Relaxed structures: Fm-3m Pt(111) on P63/mmc Na3As(0001)

13 cells of Pt(111) on 4 of Na3As(0001), with [4-1-3] along [11-20]; the film is strained by −0.1% and −0.1% in the plane and +0.4% along its normal. The learned potential PET-MAD placed the film on the substrate, for up to three pairs of terminations. DFT then relaxed up to 6 Å on each side of the interface, with the rest of the substrate held and the rest of the film rigid, and the same atoms of each slab alone.

The interface (As20Na60Pt78), relaxed in r2SCAN+rVV10:
158
Lattice="10.0214 0 0 -5.0107 8.6788 0 0 0 48" pbc="T T F"
Na 0.002 2.894 6.695
Na 5.013 2.894 6.695
Na -2.503 7.234 6.695
Na 2.507 7.234 6.695
As 2.506 1.444 8.124
As 7.516 1.444 8.124
As 0 5.784 8.124
As 5.011 5.784 8.124
Na -2.504 4.338 8.205
Na 2.507 4.338 8.205
Na -5.009 8.677 8.205
Na 0.001 8.677 8.205
Na -0.006 2.888 9.692
Na 5.005 2.888 9.692
Na -2.511 7.228 9.692
Na 2.5 7.228 9.692
Na 2.493 1.445 11.109
Na 7.504 1.445 11.109
Na -0.012 5.784 11.109
Na 4.998 5.784 11.109
Na 0 0 12.629
Na 5.011 0 12.629
As 0 2.893 12.629
As 5.011 2.893 12.629
Na -2.505 4.339 12.629
Na 2.505 4.339 12.629
As -2.505 7.232 12.629
As 2.505 7.232 12.629
Na 2.505 1.446 14.139
Na 7.516 1.446 14.139
Na 0 5.786 14.139
Na 5.011 5.786 14.139
Na 0 2.893 15.583
Na 5.011 2.893 15.583
Na -2.505 7.232 15.583
Na 2.505 7.232 15.583
Na 0 0 17.093
Na 5.011 0 17.093
As 2.505 1.446 17.093
As 7.516 1.446 17.093
Na -2.505 4.339 17.093
Na 2.505 4.339 17.093
As 0 5.786 17.093
As 5.011 5.786 17.093
Na 0 2.893 18.603
Na 5.011 2.893 18.603
Na -2.505 7.232 18.603
Na 2.505 7.232 18.603
Na 2.505 1.446 20.047
Na 7.516 1.446 20.047
Na 0 5.786 20.047
Na 5.011 5.786 20.047
Na 0 0 21.557
Na 5.011 0 21.557
As 0 2.893 21.557
As 5.011 2.893 21.557
Na -2.505 4.339 21.557
Na 2.505 4.339 21.557
As -2.505 7.232 21.557
As 2.505 7.232 21.557
Na 7.408 1.259 22.924
Na 4.861 5.816 22.919
Na 2.502 1.492 23.006
Na 0.295 5.875 23.207
Na 5.527 3.248 24.446
Na -2.613 6.65 24.48
Na -0.653 3.047 24.561
Na 2.858 7.344 24.681
As 7.303 1.361 25.721
As 5.052 5.766 25.739
Na -0.276 8.613 26.196
As 0.022 5.701 26.716
Na 4.785 8.473 27.3
Na 5.161 3.025 27.509
Na 7.953 3.533 27.494
Na 2.953 5.209 27.501
Na -2.861 6.396 27.543
Na 0.845 3.003 27.558
Na 1.953 8.015 27.666
As 2.744 0.737 28.204
Pt 0.019 5.811 29.306
Pt 1.07 1.183 29.881
Pt 3.912 1.926 29.925
Pt -1.874 7.737 29.891
Pt 8.458 0.5 29.974
Pt 6.596 2.502 30.015
Pt -0.766 3.189 30.003
Pt 1.919 3.918 30.012
Pt 4.625 4.562 29.981
Pt -2.704 5.119 30.014
Pt 2.703 6.545 30.006
Pt 5.386 7.147 29.984
Pt 0.766 8.527 30.047
Pt -0.335 1.619 32.247
Pt 2.314 2.313 32.241
Pt 0.381 4.341 32.224
Pt -1.489 6.313 32.165
Pt 1.144 6.946 32.224
Pt -3.434 8.291 32.232
Pt 4.234 0.305 32.263
Pt 6.971 0.94 32.309
Pt 5.016 2.947 32.259
Pt 7.733 3.619 32.316
Pt 3.103 4.971 32.294
Pt 5.816 5.623 32.304
Pt 3.878 7.628 32.291
Pt 0.049 0.072 34.513
Pt 2.731 0.738 34.507
Pt 5.433 1.395 34.529
Pt 8.144 2.06 34.538
Pt 0.811 2.749 34.519
Pt 3.512 3.398 34.524
Pt 6.208 4.06 34.54
Pt -1.114 4.753 34.511
Pt 1.575 5.41 34.507
Pt 4.288 6.072 34.535
Pt -3.026 6.744 34.52
Pt -0.352 7.401 34.5
Pt 2.347 8.059 34.532
Pt 8.547 0.506 36.767
Pt 1.224 1.174 36.767
Pt 3.922 1.841 36.767
Pt 6.62 2.509 36.767
Pt -0.703 3.177 36.767
Pt 1.995 3.844 36.767
Pt 4.693 4.512 36.767
Pt -2.63 5.179 36.767
Pt 0.068 5.847 36.767
Pt 2.766 6.515 36.767
Pt 5.464 7.182 36.767
Pt -1.859 7.85 36.767
Pt 0.839 8.517 36.767
Pt 4.308 0.283 39.023
Pt 7.006 0.951 39.023
Pt -0.317 1.618 39.023
Pt 2.381 2.286 39.023
Pt 5.079 2.954 39.023
Pt 7.777 3.621 39.023
Pt 0.454 4.289 39.023
Pt 3.152 4.956 39.023
Pt 5.85 5.624 39.023
Pt -1.473 6.292 39.023
Pt 1.225 6.959 39.023
Pt 3.923 7.627 39.023
Pt -3.401 8.294 39.023
Pt 0.065 0.061 41.317
Pt 2.763 0.729 41.317
Pt 5.461 1.396 41.317
Pt 8.159 2.064 41.317
Pt 0.836 2.732 41.317
Pt 3.534 3.399 41.317
Pt 6.232 4.067 41.317
Pt -1.091 4.734 41.317
Pt 1.607 5.402 41.317
Pt 4.305 6.07 41.317
Pt -3.018 6.737 41.317
Pt -0.32 7.405 41.317
Pt 2.378 8.072 41.317

The strained slab of Fm-3m Pt(111) alone (Pt78), relaxed in r2SCAN+rVV10:
78
Lattice="10.0214 0 0 -5.0107 8.6788 0 0 0 25.6" pbc="T T F"
Pt 8.491 0.512 7.123
Pt 1.167 1.181 7.123
Pt 3.866 1.849 7.122
Pt 6.564 2.515 7.123
Pt -0.76 3.183 7.124
Pt 1.939 3.851 7.124
Pt 4.637 4.518 7.123
Pt -2.687 5.185 7.124
Pt 0.011 5.854 7.122
Pt 2.71 6.521 7.124
Pt 5.407 7.189 7.123
Pt -1.916 7.856 7.124
Pt 0.782 8.525 7.123
Pt 4.256 0.283 9.418
Pt 6.955 0.95 9.419
Pt -0.369 1.619 9.418
Pt 2.329 2.287 9.418
Pt 5.027 2.953 9.419
Pt 7.725 3.621 9.419
Pt 0.401 4.29 9.417
Pt 3.101 4.957 9.419
Pt 5.798 5.624 9.419
Pt -1.526 6.292 9.417
Pt 1.173 6.959 9.417
Pt 3.871 7.627 9.419
Pt -3.453 8.295 9.418
Pt 0.021 0.059 11.673
Pt 2.718 0.727 11.673
Pt 5.417 1.393 11.673
Pt 8.115 2.061 11.674
Pt 0.791 2.73 11.673
Pt 3.49 3.396 11.673
Pt 6.188 4.064 11.674
Pt -1.136 4.732 11.672
Pt 1.562 5.399 11.673
Pt 4.261 6.067 11.674
Pt -3.063 6.735 11.673
Pt -0.365 7.402 11.672
Pt 2.333 8.069 11.673
Pt 8.505 0.503 13.927
Pt 1.182 1.171 13.927
Pt 3.88 1.839 13.927
Pt 6.578 2.506 13.927
Pt -0.746 3.174 13.927
Pt 1.953 3.841 13.927
Pt 4.651 4.509 13.927
Pt -2.673 5.177 13.927
Pt 0.025 5.844 13.927
Pt 2.724 6.512 13.927
Pt 5.422 7.179 13.927
Pt -1.902 7.847 13.927
Pt 0.796 8.515 13.927
Pt 4.266 0.28 16.183
Pt 6.964 0.948 16.183
Pt -0.359 1.615 16.183
Pt 2.339 2.283 16.183
Pt 5.037 2.951 16.183
Pt 7.735 3.618 16.183
Pt 0.411 4.286 16.183
Pt 3.11 4.954 16.183
Pt 5.808 5.621 16.183
Pt -1.516 6.289 16.183
Pt 1.182 6.956 16.183
Pt 3.881 7.624 16.183
Pt -3.443 8.291 16.183
Pt 0.023 0.058 18.478
Pt 2.721 0.726 18.478
Pt 5.419 1.394 18.478
Pt 8.117 2.061 18.478
Pt 0.794 2.729 18.478
Pt 3.492 3.396 18.478
Pt 6.19 4.064 18.478
Pt -1.133 4.732 18.478
Pt 1.565 5.399 18.478
Pt 4.263 6.067 18.478
Pt -3.061 6.734 18.478
Pt -0.362 7.402 18.478
Pt 2.336 8.07 18.478
